Relaxed crystal structures

MnCo (P4/mmm), relaxed in r2SCAN:
{"group": "P4/mmm", "cell": {"a": 2.528, "c": 3.703}, "sites": [["Mn", "1a", 0, 0, 0], ["Co", "1d", 0.5, 0.5, 0.5]]}

MnCo (R-3m), no spin, relaxed in r2SCAN:
{"group": "R-3m", "cell": {"a": 2.419, "c": 12.015}, "sites": [["Mn", "3a", 0, 0, 0], ["Co", "3b", 0, 0, 0.5]]}
